Relaxed structures from a DFT study of interstitial C near the interface of SiO2 on the polar faces of 4H-SiC

They can include metastable forms and reference structures, such as a clean host or a free molecule. Learned potentials proposed many of the starting structures, and made any amorphous part.

A periodic cell (C183H16O126Si240, charge +1, net moment 1 μB), relaxed in HSE06:
565
Lattice="10.6704 11.089 0 -11.524 11.089 0 -0.8096 0.6209 25.9901" pbc="T T T"
C 4.057 4.636 0.499
C 3.622 15.735 0.514
C 3.16 7.624 0.634
C 4.522 12.734 0.625
C 2.732 18.718 0.635
C 0.957 5.302 0.722
C -4.948 6.866 0.708
C 6.155 6.867 0.689
C -2.831 9.035 0.707
C 5.406 9.847 0.673
C 2.336 10.552 0.736
C -3.571 12.141 0.742
C -6.599 12.72 0.652
C 1.463 13.471 0.75
C 0.527 16.396 0.731
C 1.879 2.386 0.774
C -1.087 3.06 0.816
C -1.92 6.076 0.813
C 0.179 8.297 0.806
C 8.28 9.031 0.75
C -5.8 9.819 0.787
C -8.792 10.562 0.77
C -0.676 11.21 0.769
C 10.413 11.209 0.788
C 7.548 12.141 0.77
C -1.519 14.146 0.797
C -4.499 14.981 0.785
C 6.604 14.986 0.785
C -2.353 17.167 0.809
C -0.248 19.381 0.817
Si 2.744 5.844 1.178
Si -7.901 13.986 1.24
Si 3.2 13.997 1.228
Si 2.313 16.948 1.181
Si -6.228 8.089 1.338
Si 4.881 8.088 1.307
Si 1.888 8.82 1.35
Si -4.072 10.33 1.278
Si 4.051 11.058 1.329
Si -5.795 16.215 1.296
Si 5.302 16.226 1.3
Si 0.605 3.586 1.404
Si -2.365 4.332 1.407
Si -0.232 6.59 1.44
Si -3.252 7.328 1.357
Si -1.123 9.506 1.379
Si 7.083 10.351 1.357
Si -7.071 11.043 1.369
Si -10.066 11.757 1.399
Si 1.037 11.751 1.37
Si -4.937 13.265 1.362
Si 6.174 13.276 1.362
Si 0.175 14.669 1.385
Si -2.794 15.412 1.397
Si -0.661 17.677 1.449
Si -3.678 18.401 1.378
Si 1.466 19.91 1.357
Si -1.524 20.595 1.409
Si -1.898 12.459 1.505
Si 9.213 12.471 1.533
C 2.747 5.844 3.123
C 2.317 16.934 3.128
C -3.226 7.324 3.236
C -6.224 8.075 3.22
C 4.88 8.091 3.191
C 1.903 8.809 3.23
C -4.068 10.316 3.193
C 7.038 10.316 3.228
C -7.067 11.038 3.246
C 4.048 11.031 3.21
C 1.046 11.756 3.249
C -4.936 13.245 3.243
C 6.166 13.244 3.241
C -7.906 13.991 3.165
C 3.195 13.987 3.153
C -5.8 16.207 3.193
C 5.297 16.204 3.198
C -3.656 18.411 3.246
C 1.475 19.896 3.241
C 0.618 3.613 3.276
C -2.365 4.363 3.273
C -0.225 6.576 3.291
C -1.101 9.525 3.258
C -10.059 11.76 3.272
C -1.924 12.479 3.336
C 0.191 14.698 3.26
C -2.792 15.451 3.266
C -0.656 17.663 3.297
C -1.524 20.614 3.277
C 9.176 12.482 3.357
Si 2.34 4.128 3.829
Si 4.444 6.348 3.813
Si -4.51 8.576 3.838
Si 6.588 8.571 3.849
Si 2.76 12.268 3.842
Si -6.219 14.48 3.847
Si 4.879 14.482 3.845
Si 1.912 15.215 3.82
Si 4.016 17.434 3.826
Si 0.213 1.902 3.938
Si -0.655 4.85 3.9
Si -3.665 5.601 3.86
Si 1.493 7.075 3.852
Si -1.52 7.809 3.89
Si -7.493 9.309 3.871
Si 3.603 9.312 3.857
Si 0.614 10.029 3.878
Si -2.376 10.753 3.901
Si 8.736 10.758 3.926
Si -5.357 11.52 3.865
Si 5.741 11.527 3.871
Si -8.34 12.271 3.864
Si -0.216 12.984 3.917
Si -3.229 13.724 3.893
Si 7.87 13.73 3.903
Si -1.081 15.932 3.895
Si -4.091 16.682 3.862
Si 1.066 18.163 3.858
Si -1.945 18.894 3.902
Si 0.195 21.118 3.895
C 2.343 4.129 5.735
C -3.658 5.599 5.747
C 4.452 6.352 5.717
C 1.492 7.077 5.743
C -4.51 8.569 5.734
C 6.586 8.567 5.738
C 3.607 9.308 5.748
C 2.76 12.261 5.745
C -6.214 14.474 5.743
C 4.884 14.472 5.741
C 1.916 15.214 5.728
C -4.085 16.687 5.747
C 4.024 17.435 5.727
C 1.064 18.163 5.748
C 0.201 1.901 5.805
C -0.656 4.853 5.773
C -1.515 7.81 5.768
C -7.492 9.306 5.761
C 0.62 10.032 5.768
C -2.376 10.756 5.777
C 8.724 10.757 5.793
C -5.357 11.508 5.754
C 5.74 11.509 5.754
C -8.341 12.265 5.762
C -0.225 12.986 5.789
C -3.229 13.723 5.769
C 7.867 13.724 5.777
C -1.082 15.939 5.769
C -1.942 18.898 5.776
C 0.194 21.121 5.782
Si 0.64 3.633 6.386
Si -2.372 4.366 6.377
Si 2.762 5.848 6.38
Si -0.217 6.582 6.371
Si -3.235 7.331 6.362
Si -6.214 8.069 6.371
Si 4.881 8.07 6.371
Si 1.906 8.801 6.385
Si -1.088 9.534 6.398
Si -4.084 10.28 6.396
Si 7.012 10.28 6.402
Si -7.061 11.028 6.393
Si 4.035 11.028 6.389
Si -10.041 11.76 6.411
Si 1.056 11.758 6.398
Si -1.946 12.485 6.383
Si 9.152 12.489 6.395
Si -4.94 13.229 6.377
Si 6.156 13.231 6.381
Si -7.912 13.985 6.389
Si 3.185 13.982 6.383
Si 0.214 14.717 6.378
Si -2.797 15.45 6.374
Si -5.798 16.204 6.359
Si 5.3 16.203 6.361
Si 2.335 16.933 6.382
Si -0.643 17.667 6.374
Si -3.662 18.417 6.367
Si 1.481 19.887 6.394
Si -1.513 20.621 6.409
C -2.366 4.36 8.25
C -0.211 6.585 8.243
C -3.235 7.336 8.235
C -2.793 15.449 8.247
C -5.8 16.205 8.238
C 5.299 16.202 8.24
C -0.639 17.672 8.245
C -3.664 18.425 8.237
C 0.646 3.631 8.259
C 2.76 5.845 8.275
C -6.211 8.066 8.263
C 4.885 8.067 8.262
C -9.19 8.798 8.28
C 1.908 8.8 8.273
C -1.085 9.538 8.278
C -4.083 10.282 8.284
C 7.012 10.282 8.288
C -7.063 11.023 8.286
C 4.034 11.023 8.283
C -10.044 11.761 8.295
C 1.054 11.761 8.286
C -1.947 12.482 8.252
C 9.15 12.483 8.261
C -4.944 13.218 8.256
C 6.153 13.217 8.259
C -7.91 13.977 8.284
C 3.186 13.974 8.279
C 0.219 14.718 8.254
C 2.332 16.931 8.277
C -1.513 20.626 8.287
Si -1.934 6.118 8.823
Si -1.483 14.196 8.846
Si -4.533 14.949 8.832
Si 6.564 14.949 8.835
Si -2.361 17.206 8.824
Si -1.056 3.109 8.851
Si 1.054 5.349 8.91
Si -4.933 6.833 8.887
Si -7.908 7.566 8.916
Si 3.188 7.569 8.915
Si 0.199 8.304 8.899
Si -2.8 9.049 8.901
Si -5.788 9.785 8.921
Si 5.307 9.786 8.923
Si -8.764 10.524 8.917
Si 2.332 10.525 8.914
Si -11.76 11.268 8.912
Si -0.663 11.269 8.904
Si -3.649 12.009 8.913
Si 7.447 12.01 8.919
Si -6.641 12.743 8.939
Si 4.455 12.742 8.94
Si -9.613 13.493 8.926
Si 1.484 13.491 8.922
Si -7.49 15.7 8.916
Si 3.607 15.698 8.915
Si 0.626 16.436 8.91
Si -5.362 17.923 8.888
Si -0.228 19.39 8.903
Si -3.228 20.137 8.906
C -1.043 3.093 10.708
C -1.933 6.121 10.668
C -1.47 14.183 10.704
C -4.541 14.938 10.68
C 6.557 14.936 10.683
C -2.361 17.211 10.669
C 1.053 5.343 10.816
C -4.93 6.83 10.78
C -7.903 7.567 10.818
C 3.193 7.569 10.818
C 0.196 8.296 10.787
C -2.8 9.046 10.792
C -5.787 9.784 10.822
C 5.309 9.785 10.824
C -8.769 10.524 10.802
C 2.329 10.525 10.801
C -11.765 11.275 10.799
C -0.666 11.276 10.794
C -3.645 12.013 10.821
C 7.452 12.012 10.825
C -9.615 13.499 10.828
C 1.482 13.499 10.825
C -7.485 15.699 10.819
C 3.612 15.697 10.819
C 0.626 16.431 10.816
C -5.359 17.921 10.781
C -0.232 19.384 10.79
C -3.229 20.135 10.797
C -6.643 12.74 10.864
C 4.453 12.739 10.866
Si -2.364 4.355 11.089
Si -2.791 15.444 11.088
Si -5.325 5.093 11.385
Si -0.256 6.562 11.393
Si -3.214 7.3 11.383
Si -9.199 8.799 11.416
Si 1.898 8.8 11.418
Si -1.082 9.544 11.391
Si -4.076 10.281 11.436
Si 7.019 10.281 11.441
Si -10.051 11.765 11.408
Si 1.046 11.765 11.406
Si -4.918 13.254 11.447
Si -5.753 16.182 11.385
Si -0.684 17.65 11.395
Si -3.642 18.388 11.386
Si -1.51 20.632 11.395
Si -1.51 1.426 11.454
Si 0.604 3.622 11.456
Si 2.765 5.844 11.451
Si -6.194 8.06 11.46
Si 4.9 8.061 11.463
Si -7.074 10.998 11.478
Si 4.022 10.998 11.482
Si -1.936 12.515 11.45
Si 6.179 13.253 11.45
Si -7.922 13.991 11.498
Si 3.174 13.99 11.498
Si 0.177 14.71 11.454
Si 2.338 16.932 11.451
C -2.357 4.337 12.811
C -2.784 15.426 12.81
C -5.279 5.079 13.263
C -0.284 6.53 13.291
C -3.195 7.267 13.276
C -9.218 8.794 13.288
C 1.88 8.795 13.293
C -1.079 9.557 13.259
C -4.076 10.279 13.322
C 7.019 10.28 13.329
C -10.048 11.766 13.263
C 1.05 11.766 13.262
C -5.706 16.169 13.263
C -0.712 17.619 13.293
C -3.623 18.356 13.278
C -1.508 20.645 13.262
C -1.515 1.451 13.428
C 0.564 3.624 13.407
C 2.785 5.858 13.353
C -6.176 8.052 13.399
C 4.918 8.054 13.404
C -7.077 10.979 13.399
C 4.02 10.979 13.406
C -1.94 12.54 13.425
C -4.902 13.266 13.376
C 6.194 13.265 13.381
C 0.138 14.714 13.406
C 2.358 16.946 13.354
C -7.941 14.01 13.457
C 3.156 14.01 13.459
Si -0.903 4.792 13.84
Si -3.458 5.436 13.786
Si -1.5 7.812 13.838
Si -1.331 15.88 13.839
Si -3.885 16.523 13.786
Si -1.928 18.901 13.841
Si -2.741 2.881 13.87
Si -6.541 6.296 13.916
Si 4.556 6.296 13.918
Si 1.421 7.069 13.89
Si -10.478 10.044 13.879
Si 0.618 10.045 13.882
Si -2.367 10.773 13.924
Si 8.729 10.773 13.928
Si -3.168 13.969 13.868
Si 0.995 18.159 13.89
Si 0.223 1.871 13.994
Si 2.247 4.196 14.036
Si -4.431 8.525 13.954
Si 6.663 8.524 13.956
Si -7.539 9.212 14.026
Si 3.556 9.213 14.038
Si -5.353 11.518 13.96
Si 5.741 11.519 13.97
Si -8.363 12.235 13.958
Si 2.734 12.236 13.961
Si -0.202 12.961 13.99
Si -6.175 14.503 13.955
Si 4.922 14.503 13.956
Si 1.82 15.284 14.038
C -2.377 4.406 15.127
C -2.804 15.494 15.126
H 1.263 7.138 15.338
H 0.836 18.229 15.338
O -6.304 6.155 15.545
O 4.793 6.161 15.547
O -1.554 7.94 15.467
O -10.424 10.209 15.523
O 0.673 10.213 15.527
O -1.986 19.029 15.471
O -4.101 8.558 15.583
O 6.989 8.558 15.587
O -7.764 8.929 15.642
O -2.359 10.509 15.553
O 8.734 10.508 15.559
O -5.457 11.532 15.576
O 5.63 11.539 15.591
O -8.574 12.118 15.587
O 2.525 12.118 15.592
O -6.013 14.717 15.585
O 5.088 14.713 15.587
O 0.419 1.65 15.655
O 1.992 4.487 15.651
O 3.333 8.935 15.66
O 0 12.744 15.651
O 1.569 15.567 15.656
Si -2.606 8.998 16.117
Si -3.038 20.086 16.12
H -2.394 4.447 16.212
Si -9.996 11.628 16.211
Si 1.101 11.632 16.217
H -2.822 15.533 16.211
Si -6.341 16 16.512
Si 4.76 15.998 16.513
H -0.719 1.722 17.129
Si 2.398 5.135 17.086
O 2.44 6.75 17.091
Si -8.009 8.233 17.099
Si 3.065 8.247 17.119
Si -5.303 11.829 17.14
H -1.128 12.848 17.085
Si 1.978 16.216 17.091
O 2.021 17.83 17.084
Si 5.777 11.829 17.156
O -4.075 12.856 17.328
O 6.999 12.86 17.355
O 3.457 15.65 17.402
O -7.648 15.659 17.398
O -4.826 5.273 17.649
O -5.259 16.362 17.65
O -2.338 8.937 17.684
O -6.638 12.536 17.741
O -2.782 20.024 17.689
O -6.552 8.171 17.782
O 4.504 8.204 17.843
O -9.877 11.484 17.812
O 1.224 11.493 17.822
O 4.445 12.522 17.785
O -5.026 10.396 17.853
O 6.057 10.399 17.875
O -1.505 12.629 17.947
O -1.109 1.514 17.987
O -8.999 9.091 18.049
O 2.058 9.093 18.067
O 1.502 4.583 18.315
O 1.09 15.671 18.328
Si -2.917 13.233 18.386
Si 8.158 13.239 18.408
O -2.389 3.768 18.525
O -2.813 14.855 18.516
Si -5.516 9.06 18.628
O -2.143 6.472 18.714
Si 5.575 9.069 18.663
O -2.584 17.556 18.706
Si -2.701 7.982 18.929
Si -9.609 10.307 18.92
Si 1.478 10.324 18.94
Si -3.14 19.062 18.929
O -4.31 8.069 19.042
Si -6.975 13.295 19.135
O -4.75 19.152 19.05
Si -5.222 5.041 19.242
Si 4.127 13.311 19.166
Si -5.655 16.117 19.242
O -8.537 13.684 19.263
O 2.57 13.698 19.314
O -6.049 14.564 19.407
O 5.065 14.573 19.417
Si -2.407 5.07 19.491
Si -2.839 16.151 19.486
Si 1.886 3.703 19.633
O -0.347 21.072 19.633
H -6.277 5.932 19.714
O 0.09 10.037 19.701
Si 1.459 14.808 19.661
H -6.704 17.014 19.716
O -3.344 12.53 19.781
O 7.716 12.557 19.82
O -6.239 9.548 19.972
O 4.914 9.576 20.044
O -3.882 5.233 20.132
O -4.314 16.31 20.129
O 0.529 3.004 20.177
O -8.588 10.65 20.151
O 2.541 10.659 20.152
O 0.105 14.101 20.196
O -2.033 8.589 20.253
O -6.571 12.245 20.285
O 4.546 12.275 20.341
O -2.477 19.67 20.258
O -1.321 4.837 20.658
Si -7.039 10.754 20.658
Si 4.073 10.777 20.681
O -1.75 15.935 20.652
Si -1.005 9.682 20.834
Si -1.417 20.755 20.791
O 2.439 4.649 20.858
O 2 15.764 20.884
Si -0.501 3.592 21.287
O -1.857 10.962 21.334
O 9.28 10.967 21.286
Si -2.853 12.244 21.284
Si 8.297 12.238 21.28
Si -0.945 14.685 21.294
O 1.036 6.672 21.75
O -1.979 13.539 21.734
O -1.53 2.444 21.752
O 0.59 17.793 21.755
O -0.257 8.981 22.096
O -0.671 20.112 22.074
Si 1.664 5.231 22.159
O -6.574 10.659 22.208
O -4.182 12.028 22.208
Si 1.209 16.353 22.176
O 4.54 10.719 22.266
O 7.009 11.946 22.285
O 0.43 4.199 22.484
O -0.02 15.31 22.493
Si 0.145 7.574 22.753
Si -0.249 18.73 22.766
Si 5.615 11.668 23.013
Si -5.484 11.52 23.056
O -1.18 6.734 23.187
O -1.584 17.908 23.224
O 2.557 5.484 23.484
O 2.075 16.655 23.511
O 4.884 12.88 23.72
O -6.339 12.631 23.83
O -2.32 4.458 24.142
O 1.056 7.763 24.087
O -2.743 15.586 24.141
O 0.697 19.018 24.053
O -7.395 14.779 24.241
O 3.53 14.796 24.223
O -6.044 5.985 24.329
O 3.836 8.106 24.265
O -7.179 8.184 24.285
O -4.437 8.251 24.297
O 6.552 8.395 24.264
O 2.156 9.981 24.259
O -8.74 10.121 24.345
O 8.549 10.508 24.336
O -4.937 10.659 24.297
O -0.029 11.352 24.325
O 2.316 12.53 24.307
O -1.823 13.147 24.33
O -6.432 17.083 24.307
O -1.313 2.072 24.354
O -2.393 10.388 24.358
O -11.148 11.205 24.372
O -8.936 12.676 24.388
Si -1.542 5.865 24.49
H 3.941 10.442 24.496
O 5.965 10.794 24.529
Si -1.977 17 24.491
Si -7.835 16.255 24.599
Si 3.206 16.293 24.615
Si 3.671 13.306 24.729
Si -5.793 7.514 24.831
Si 5.262 7.52 24.82
Si 2.332 8.462 24.771
Si -8.674 8.567 24.774
Si -3.793 9.678 24.843
Si -7.466 13.28 24.757
Si 7.284 9.698 24.932
Si -9.63 11.318 24.919
Si 1.467 11.286 24.881
Si -1.5 11.662 24.898
Si 9.605 11.666 24.923
Si -2.299 3.133 25.091
Si -2.769 14.236 25.069
C 4.713 10.604 25.22
O -0.14 5.63 25.314
O -0.573 16.792 25.313
O -2.555 6.777 25.371
O 7.05 13.194 25.378
O -4.116 13.256 25.359
O -3.027 17.904 25.36
H 0.566 14.105 25.645
H 0.985 3.016 25.671
H -4.843 4.513 25.68
H -0.657 8.87 25.702
H -6.639 10.451 25.684
H -5.279 15.585 25.682
H -1.074 19.961 25.712
